Relaxed structures from a DFT study of perovskite BaTiO3 with 2 La for Ba and 1 Ba vacancy in 8 formula units; lowest arrangement found, stress-free

They can include metastable forms, forms that only their symmetry keeps from distorting, and reference structures, such as a clean host or a free molecule. Many lattices were held, and may come from another functional. Learned potentials proposed many of the starting structures, and made any amorphous part.

A crystal, started in the perovskite structure (5 Ba, 2 La, 24 O and 8 Ti atoms), loosely relaxed in PBEsol with the lattice free:
39
Lattice="7.8476 0.0021 0.0065 0.0021 7.8637 0.0065 0.0064 0.0064 7.9272" pbc="T T T"
O 2.016 2.114 0.031
O 5.877 2.14 0.034
O 5.868 5.749 0.037
O 2.042 5.769 0.034
Ti 1.912 1.903 1.875
Ti 5.901 1.898 1.879
O 3.955 2.035 1.933
O 1.997 3.948 1.941
Ti 1.906 5.877 1.869
Ti 5.893 5.868 1.873
O 2.01 0.017 2.007
O 5.876 0.021 2.002
O 0.024 2.069 1.953
O 5.923 3.95 1.962
O 0.029 5.823 1.966
O 3.961 5.861 1.966
Ba 0.005 3.917 3.938
Ba 3.925 3.917 3.941
Ba 3.925 7.844 3.94
Ba 7.848 7.843 3.93
O 1.968 1.981 4.029
O 5.913 1.976 4.03
O 1.967 5.887 4.038
O 5.921 5.895 4.039
Ti 1.919 1.898 5.922
Ti 5.906 1.894 5.921
Ti 1.906 5.897 5.926
Ti 5.893 5.89 5.92
O 2.012 0.012 5.963
O 5.876 0.014 5.973
O 0.024 2.094 6.035
O 0.028 5.783 6.045
O 3.961 5.833 6.047
O 3.954 2.048 6.061
O 1.999 3.945 6.089
O 5.913 3.947 6.072
La 3.911 3.906 7.872
La 7.827 3.898 7.861
Ba 3.93 7.845 7.914

A crystal, started in the perovskite structure (Ba5La2Ti8O24), loosely relaxed in PBEsol with the lattice free:
{"group": "Pm", "cell": {"a": 7.872, "b": 7.817, "c": 7.972, "beta": 90.12}, "sites": [["Ba", "1a", 0.4974, 0, 0.0054], ["Ba", "1a", 0.9976, 0, 0.5056], ["Ba", "1b", 0.4971, 0.5, 0.5065], ["Ba", "1b", 0.9971, 0.5, 0.006], ["Ba", "1b", 0.9973, 0.5, 0.5041], ["La", "1a", 0.4953, 0, 0.5176], ["La", "1a", 0.9962, 0, 0.0209], ["O", "1a", 0.2395, 0, 0.2417], ["O", "1a", 0.2609, 0, 0.7382], ["O", "1a", 0.7429, 0, 0.7407], ["O", "1a", 0.7638, 0, 0.2394], ["O", "1b", 0.2443, 0.5, 0.7447], ["O", "1b", 0.2503, 0.5, 0.2516], ["O", "1b", 0.7499, 0.5, 0.2519], ["O", "1b", 0.7561, 0.5, 0.7445], ["O", "2c", 0.0018, 0.2401, 0.7518], ["O", "2c", 0.002, 0.2466, 0.2425], ["O", "2c", 0.2392, 0.2344, 0.9955], ["O", "2c", 0.2552, 0.2419, 0.493], ["O", "2c", 0.5008, 0.2286, 0.2596], ["O", "2c", 0.5012, 0.2399, 0.7368], ["O", "2c", 0.7457, 0.2421, 0.493], ["O", "2c", 0.761, 0.2354, 0.9953], ["Ti", "2c", 0.247, 0.2527, 0.7662], ["Ti", "2c", 0.2492, 0.2527, 0.2579], ["Ti", "2c", 0.7393, 0.2527, 0.2581], ["Ti", "2c", 0.7421, 0.2526, 0.7655]]}

A crystal, started in the perovskite structure (Ba5La2Ti8O24), loosely relaxed in PBEsol with the lattice free:
{"group": "Cm", "cell": {"a": 11.087, "b": 11.084, "c": 7.986, "beta": 90.09}, "sites": [["Ba", "2a", 0.499, 0.5, 0.003], ["Ba", "4b", 0.2493, 0.2501, 0.0024], ["Ba", "4b", 0.2494, 0.2499, 0.5044], ["La", "2a", 0.4983, 0, 0.0296], ["La", "2a", 0.4988, 0.5, 0.524], ["O", "2a", 0.2364, 0, 0.4937], ["O", "2a", 0.2419, 0.5, 0.9912], ["O", "2a", 0.2597, 0, 0.9915], ["O", "2a", 0.264, 0.5, 0.4937], ["O", "4b", 0.0002, 0.2589, 0.9913], ["O", "4b", 0.0005, 0.2361, 0.4938], ["O", "4b", 0.1229, 0.1213, 0.7425], ["O", "4b", 0.1236, 0.3771, 0.2384], ["O", "4b", 0.1253, 0.1246, 0.2446], ["O", "4b", 0.1271, 0.3734, 0.7473], ["O", "4b", 0.3744, 0.1262, 0.7477], ["O", "4b", 0.3761, 0.3753, 0.2456], ["O", "4b", 0.3775, 0.1231, 0.2385], ["O", "4b", 0.3794, 0.3781, 0.7417], ["Ti", "2a", 0.2415, 0.5, 0.7561], ["Ti", "2a", 0.2468, 0.5, 0.2651], ["Ti", "2a", 0.2498, 0, 0.2655], ["Ti", "2a", 0.2537, 0, 0.7567], ["Ti", "4b", 0.4979, 0.2429, 0.7562], ["Ti", "4b", 0.4986, 0.249, 0.2652]]}

A crystal, started in the perovskite structure (Ba5La2Ti8O24), relaxed in PBEsol with the lattice free:
{"group": "Cm", "cell": {"a": 11.149, "b": 11.137, "c": 7.869, "beta": 90.1}, "sites": [["Ba", "2a", 0.4965, 0, 0.5023], ["Ba", "4b", 0.2477, 0.2493, 0.0023], ["Ba", "4b", 0.2477, 0.2498, 0.5017], ["La", "2a", 0.4933, 0.5, 0.5066], ["La", "2a", 0.4954, 0.5, 0.0064], ["O", "2a", 0.2351, 0, 0.9967], ["O", "2a", 0.2476, 0, 0.4957], ["O", "2a", 0.2605, 0.5, 0.4972], ["O", "2a", 0.2664, 0.5, 0.998], ["O", "4b", 0.0006, 0.2423, 0.4964], ["O", "4b", 0.002, 0.2332, 0.9973], ["O", "4b", 0.1223, 0.1191, 0.7424], ["O", "4b", 0.1225, 0.1192, 0.2491], ["O", "4b", 0.1299, 0.3726, 0.7458], ["O", "4b", 0.1302, 0.3726, 0.2527], ["O", "4b", 0.3739, 0.1299, 0.7469], ["O", "4b", 0.374, 0.1299, 0.2507], ["O", "4b", 0.3838, 0.3813, 0.746], ["O", "4b", 0.384, 0.3813, 0.248], ["Ti", "2a", 0.2404, 0.5, 0.2499], ["Ti", "2a", 0.241, 0.5, 0.7582], ["Ti", "2a", 0.2444, 0, 0.2541], ["Ti", "2a", 0.245, 0, 0.76], ["Ti", "4b", 0.4936, 0.2457, 0.2517], ["Ti", "4b", 0.4943, 0.2457, 0.7593]]}

A crystal, started in the perovskite structure (Ba5La2Ti8O24), relaxed in r2SCAN+rVV10 with the lattice free:
{"group": "Cm", "cell": {"a": 11.192, "b": 11.177, "c": 7.885, "beta": 90.09}, "sites": [["Ba", "2a", 0.4966, 0, 0.5018], ["Ba", "4b", 0.2477, 0.2494, 0.0019], ["Ba", "4b", 0.2477, 0.2499, 0.5015], ["La", "2a", 0.4935, 0.5, 0.5048], ["La", "2a", 0.4954, 0.5, 0.0045], ["O", "2a", 0.2362, 0, 0.9968], ["O", "2a", 0.2474, 0, 0.4956], ["O", "2a", 0.2598, 0.5, 0.4976], ["O", "2a", 0.2658, 0.5, 0.9983], ["O", "4b", 0.0008, 0.2427, 0.4966], ["O", "4b", 0.0019, 0.2341, 0.9976], ["O", "4b", 0.1228, 0.1189, 0.744], ["O", "4b", 0.123, 0.1189, 0.2494], ["O", "4b", 0.1298, 0.3731, 0.7467], ["O", "4b", 0.13, 0.3731, 0.2523], ["O", "4b", 0.3744, 0.1298, 0.7475], ["O", "4b", 0.3745, 0.1299, 0.2507], ["O", "4b", 0.3839, 0.3808, 0.7469], ["O", "4b", 0.3841, 0.3808, 0.2485], ["Ti", "2a", 0.2395, 0.5, 0.2487], ["Ti", "2a", 0.2401, 0.5, 0.7579], ["Ti", "2a", 0.2442, 0, 0.2534], ["Ti", "2a", 0.2449, 0, 0.7601], ["Ti", "4b", 0.4932, 0.2452, 0.2507], ["Ti", "4b", 0.4938, 0.2451, 0.7591]]}

A crystal, started in the perovskite structure (Ba5La2Ti8O24), relaxed in LDA with the lattice free:
{"group": "Cm", "cell": {"a": 11.031, "b": 11.03, "c": 7.796, "beta": 90.01}, "sites": [["Ba", "2a", 0.4985, 0, 0.5014], ["Ba", "4b", 0.2489, 0.2498, 0.0014], ["Ba", "4b", 0.2489, 0.2499, 0.501], ["La", "2a", 0.4979, 0.5, 0.5033], ["La", "2a", 0.4984, 0.5, 0.0033], ["O", "2a", 0.234, 0, 0.9985], ["O", "2a", 0.2435, 0, 0.4979], ["O", "2a", 0.2581, 0.5, 0.4984], ["O", "2a", 0.2659, 0.5, 0.9989], ["O", "4b", 0.0003, 0.2338, 0.9987], ["O", "4b", 0.1196, 0.1191, 0.7456], ["O", "4b", 0.1198, 0.1191, 0.2502], ["O", "4b", 0.1284, 0.3719, 0.7463], ["O", "4b", 0.1286, 0.3719, 0.2527], ["O", "4b", 0.3719, 0.1287, 0.7465], ["O", "4b", 0.372, 0.1287, 0.2521], ["O", "4b", 0.3813, 0.381, 0.7466], ["O", "4b", 0.3815, 0.381, 0.2499], ["O", "4b", 0.4998, 0.2575, 0.4981], ["Ti", "2a", 0.2442, 0.5, 0.2489], ["Ti", "2a", 0.2445, 0.5, 0.7566], ["Ti", "2a", 0.2501, 0, 0.2504], ["Ti", "2a", 0.2507, 0, 0.7574], ["Ti", "4b", 0.4975, 0.2463, 0.2494], ["Ti", "4b", 0.4979, 0.2464, 0.7569]]}
